Relaxed structures: Pm-3n Mo3Si(100) on Pm-3m HfRu(100)

2 cells of Mo3Si(100) on 5 of HfRu(100), with [01-1] along [012]; the film is strained by +4.2% and +4.2% in the plane and −1.6% along its normal. The learned potential PET-MAD placed the film on the substrate, for up to three pairs of terminations. DFT then relaxed up to 6 Å on each side of the interface, with the rest of the substrate held and the rest of the film rigid, and the same atoms of each slab alone.

The interface (20 Hf, 30 Mo, 20 Ru and 10 Si atoms), relaxed in r2SCAN+rVV10:
80
Lattice="3.2194 6.4389 0 -6.4389 3.2194 0 0 0 36" pbc="T T F"
Hf -6.436 3.223 6.525
Hf -3.217 3.223 6.525
Hf 0.003 3.223 6.525
Hf -3.217 6.442 6.525
Hf 0.003 6.442 6.525
Ru -1.609 1.608 8.064
Ru -4.829 4.827 8.064
Ru -1.609 4.827 8.064
Ru 1.61 4.827 8.064
Ru -1.609 8.047 8.064
Hf -6.436 3.219 9.752
Hf -3.217 3.219 9.752
Hf 0.003 3.219 9.752
Hf -3.217 6.439 9.752
Hf 0.003 6.439 9.752
Ru -1.61 1.61 11.354
Ru -4.829 4.829 11.354
Ru -1.61 4.829 11.354
Ru 1.61 4.829 11.354
Ru -1.61 8.049 11.354
Hf -0.001 0.005 12.985
Hf -3.211 3.221 12.983
Hf -3.232 6.437 12.965
Hf 0.002 6.442 12.963
Hf -0.003 3.219 13.065
Ru -1.616 8.058 14.512
Ru -1.58 1.621 14.581
Ru -4.853 4.816 14.589
Ru -1.606 4.845 14.578
Ru 1.581 4.839 14.565
Hf -3.296 6.442 16.106
Hf -0.046 6.526 16.114
Hf -3.15 3.249 16.152
Hf -3.17 9.567 16.202
Hf -0.005 3.286 16.634
Ru -1.558 8.055 17.669
Ru -4.748 4.624 17.886
Ru -1.143 1.209 17.981
Ru -1.922 5.219 17.983
Ru 0.746 5.457 18.247
Mo -3.953 7.105 18.677
Mo -2.639 2.836 18.797
Mo -5.376 2.966 20.022
Si -3.412 4.989 20.101
Mo -1.33 6.945 20.116
Mo 0.235 2.201 20.159
Mo -0.615 4.503 20.228
Si 1.487 6.683 20.206
Mo -4.156 7.41 21.15
Mo -2.647 2.561 21.23
Si -1.801 8.204 22.424
Mo -0.588 0.55 22.482
Si -0.154 3.351 22.495
Mo -4.589 4.579 22.46
Mo -2.204 5.377 22.485
Mo 0.248 6.175 22.488
Mo -2.6 2.571 23.647
Mo -4.185 7.381 23.616
Mo 0.229 2.16 24.83
Mo -5.4 2.952 24.831
Mo -0.571 4.562 24.831
Si -3.389 4.968 24.83
Si 1.44 6.578 24.83
Mo -1.381 6.989 24.83
Mo -2.583 2.555 26.076
Mo -4.193 7.384 26.076
Si -0.169 3.359 27.149
Si -1.779 8.188 27.149
Mo -0.579 0.539 27.157
Mo -4.593 4.568 27.16
Mo -2.189 5.369 27.157
Mo 0.236 6.178 27.16
Mo -2.579 2.553 28.581
Mo -4.189 7.383 28.581
Mo 0.259 2.095 29.323
Mo -5.416 3.006 29.322
Mo -0.587 4.616 29.322
Mo -1.351 6.924 29.323
Si -3.384 4.968 29.474
Si 1.445 6.578 29.474

The strained slab of Pm-3n Mo3Si(100) alone (30 Mo and 10 Si atoms), relaxed in r2SCAN+rVV10:
40
Lattice="3.2194 6.4389 0 -6.4389 3.2194 0 0 0 24" pbc="T T F"
Mo -2.036 2.778 6.749
Mo 1.632 4.001 6.743
Si -3.412 5.006 7.778
Si 1.419 6.613 7.779
Mo 0.213 2.166 7.955
Mo -5.426 3.01 8.005
Mo -0.605 4.62 7.955
Mo -1.39 7 8.005
Mo -2.657 2.573 8.969
Mo -4.169 7.435 8.962
Mo -0.626 0.559 10.242
Mo -4.583 4.604 10.241
Mo -2.241 5.403 10.242
Mo 0.24 6.232 10.241
Si -0.191 3.395 10.267
Si -1.805 8.222 10.271
Mo -2.617 2.586 11.447
Mo -4.207 7.422 11.445
Mo 0.207 2.194 12.618
Mo -5.422 2.986 12.619
Mo -0.593 4.596 12.619
Si -3.411 5.003 12.618
Si 1.418 6.612 12.618
Mo -1.403 7.024 12.618
Mo -2.605 2.589 13.864
Mo -4.215 7.418 13.864
Mo -0.601 0.574 14.945
Si -0.191 3.393 14.937
Mo -4.615 4.602 14.947
Mo -2.211 5.403 14.945
Mo 0.214 6.212 14.947
Si -1.801 8.223 14.937
Mo -2.601 2.588 16.369
Mo -4.211 7.417 16.369
Mo 0.237 2.129 17.11
Mo -5.438 3.041 17.11
Mo -0.609 4.651 17.11
Mo -1.373 6.959 17.11
Si -3.406 5.003 17.262
Si 1.423 6.612 17.262

The interface (20 Hf, 30 Mo, 20 Ru and 10 Si atoms), relaxed in r2SCAN+rVV10:
80
Lattice="3.2194 6.4389 0 -6.4389 3.2194 0 0 0 38.4" pbc="T T F"
Hf -6.436 3.223 7.386
Hf -3.217 3.223 7.386
Hf 0.003 3.223 7.386
Hf -3.217 6.442 7.386
Hf 0.003 6.442 7.386
Ru -1.609 1.608 8.925
Ru -4.829 4.827 8.925
Ru -1.609 4.827 8.925
Ru 1.61 4.827 8.925
Ru -1.609 8.047 8.925
Hf -6.436 3.219 10.613
Hf -3.217 3.219 10.613
Hf 0.003 3.219 10.613
Hf -3.217 6.439 10.613
Hf 0.003 6.439 10.613
Ru -1.61 1.61 12.216
Ru -4.829 4.829 12.216
Ru -1.61 4.829 12.216
Ru 1.61 4.829 12.216
Ru -1.61 8.049 12.216
Hf -3.221 3.219 13.847
Hf -0.002 0.004 13.878
Hf 0.001 3.22 13.855
Hf -3.219 6.442 13.858
Hf 0.001 6.438 13.869
Ru -1.616 1.601 15.422
Ru -4.83 4.833 15.406
Ru -1.612 4.829 15.399
Ru 1.616 4.838 15.435
Ru -1.607 8.051 15.429
Hf -3.272 3.207 17.05
Hf -0.003 3.213 17.064
Hf -0.009 6.418 17.134
Hf -3.187 6.493 17.093
Hf -6.433 3.229 17.179
Ru -1.68 4.737 18.447
Ru -1.65 1.63 18.539
Ru -4.777 4.961 18.492
Ru 1.604 4.809 18.64
Ru -1.578 8.05 18.654
Si -1.216 2.912 20.473
Mo -3.245 4.717 20.54
Si -2.976 7.571 20.497
Mo -5.761 3.955 20.559
Mo -0.83 5.626 20.596
Mo 1.54 6.458 20.593
Mo -3.673 2.025 21.344
Mo 1.118 3.537 21.32
Mo -0.882 1.59 22.824
Mo -1.665 3.989 22.837
Si -4.49 4.396 22.797
Si 0.338 5.976 22.836
Mo -2.472 6.408 22.82
Mo -3.285 8.805 22.813
Mo -3.688 1.971 23.871
Mo 1.171 3.574 23.869
Si -1.265 2.774 25.149
Mo -5.689 3.984 25.148
Mo -3.287 4.782 25.148
Mo -0.86 5.594 25.148
Mo 1.542 6.392 25.148
Si -2.875 7.603 25.149
Mo -3.682 1.975 26.328
Mo 1.147 3.585 26.328
Mo -0.863 1.566 27.529
Mo -1.661 3.962 27.519
Si -4.483 4.387 27.526
Si 0.346 5.997 27.526
Mo -2.472 6.396 27.529
Mo -3.271 8.791 27.519
Mo -3.685 1.984 28.795
Mo 1.144 3.594 28.795
Mo -5.711 3.983 29.814
Mo -3.256 4.804 29.813
Mo -0.881 5.593 29.814
Mo 1.573 6.414 29.813
Si -1.258 2.761 29.99
Si -2.868 7.59 29.99
Mo 1.322 3.12 31.019
Mo -0.288 7.949 31.019

The strained slab of Pm-3n Mo3Si(100) alone (30 Mo and 10 Si atoms), relaxed in r2SCAN+rVV10:
40
Lattice="3.2194 6.4389 0 -6.4389 3.2194 0 0 0 24" pbc="T T F"
Si -1.282 2.795 6.72
Si -2.892 7.624 6.72
Mo -5.749 3.982 6.859
Mo -3.251 4.812 6.859
Mo -0.92 5.592 6.859
Mo 1.578 6.423 6.859
Mo -3.692 1.978 7.573
Mo 1.137 3.588 7.573
Mo -0.884 1.598 9.07
Mo -1.684 3.997 9.073
Si -4.504 4.409 9.059
Si 0.325 6.019 9.059
Mo -2.494 6.427 9.07
Mo -3.293 8.826 9.072
Mo -3.7 1.997 10.11
Mo 1.129 3.607 10.11
Si -1.28 2.793 11.391
Mo -5.704 4.004 11.39
Mo -3.302 4.802 11.39
Mo -0.874 5.614 11.39
Mo 1.527 6.411 11.39
Si -2.89 7.622 11.391
Mo -3.697 1.994 12.57
Mo 1.133 3.604 12.57
Mo -0.877 1.586 13.772
Mo -1.676 3.981 13.761
Si -4.498 4.407 13.768
Si 0.331 6.016 13.768
Mo -2.487 6.415 13.772
Mo -3.286 8.811 13.761
Mo -3.7 2.004 15.037
Mo 1.129 3.613 15.037
Mo -5.725 4.003 16.056
Mo -3.271 4.824 16.055
Mo -0.896 5.612 16.056
Mo 1.558 6.433 16.055
Si -1.273 2.781 16.232
Si -2.883 7.61 16.232
Mo 1.307 3.139 17.261
Mo -0.303 7.969 17.261

The interface (20 Hf, 30 Mo, 20 Ru and 10 Si atoms), relaxed in r2SCAN+rVV10:
80
Lattice="3.2194 6.4389 0 -6.4389 3.2194 0 0 0 38.4" pbc="T T F"
Ru -1.61 1.605 7.608
Ru -4.829 4.825 7.608
Ru -1.61 4.825 7.608
Ru 1.609 4.825 7.608
Ru -1.61 8.044 7.608
Hf -3.218 3.216 8.909
Hf 0.001 3.216 8.909
Hf -3.219 6.435 8.909
Hf 0.001 6.435 8.909
Hf -3.218 9.654 8.909
Ru -1.609 1.608 10.625
Ru -4.828 4.827 10.625
Ru -1.609 4.827 10.625
Ru 1.611 4.827 10.625
Ru -1.609 8.046 10.625
Hf 0 0 12.164
Hf -3.219 3.219 12.164
Hf 0 3.219 12.164
Hf -3.219 6.439 12.164
Hf 0 6.439 12.164
Ru -1.611 1.613 13.816
Ru -4.828 4.83 13.816
Ru -1.606 4.828 13.816
Ru 1.614 4.829 13.814
Ru -1.611 8.051 13.814
Hf -3.223 3.22 15.397
Hf 0.007 3.222 15.394
Hf 0.001 6.441 15.379
Hf -3.219 6.451 15.403
Hf -3.216 9.649 15.403
Ru -1.608 1.628 17.015
Ru -4.825 4.832 17.016
Ru -1.605 4.818 17.015
Ru 1.602 4.825 17.021
Ru -1.596 8.058 17.021
Hf -0.006 0.101 18.643
Hf -3.203 6.346 18.648
Hf 0.007 6.443 18.571
Hf -3.177 3.24 18.682
Hf -0.034 3.211 18.668
Mo 1.568 4.725 20.173
Mo -1.559 8.157 20.166
Si -4.817 4.854 21.108
Mo -1.164 2.051 21.317
Mo -2.022 4.45 21.31
Si 0.019 6.466 21.454
Mo 2.913 6.122 21.672
Mo -2.902 6.806 21.684
Mo -3.901 2.544 22.451
Mo 0.709 3.954 22.471
Si -1.6 3.249 23.712
Mo 0.446 1.285 23.779
Mo -3.64 5.211 23.784
Mo -1.178 6.035 23.778
Mo 1.204 6.901 23.778
Si -3.2 8.084 23.873
Mo -3.986 2.447 24.9
Mo 0.795 4.049 24.907
Mo -1.197 2.047 26.131
Mo -1.997 4.449 26.131
Si -4.816 4.856 26.131
Mo 2.832 6.059 26.131
Si 0.013 6.465 26.131
Mo -2.807 6.877 26.131
Mo -4.009 2.442 27.377
Mo 0.82 4.052 27.377
Si -1.595 3.247 28.45
Si -3.205 8.076 28.45
Mo 0.419 1.236 28.46
Mo -3.615 5.256 28.458
Mo -1.19 6.065 28.46
Mo 1.214 6.866 28.458
Mo -4.005 2.441 29.882
Mo 0.824 4.051 29.882
Mo -1.167 1.983 30.623
Mo -2.013 4.504 30.623
Mo 2.816 6.113 30.623
Mo -2.777 6.812 30.623
Si -4.811 4.856 30.774
Si 0.019 6.465 30.774
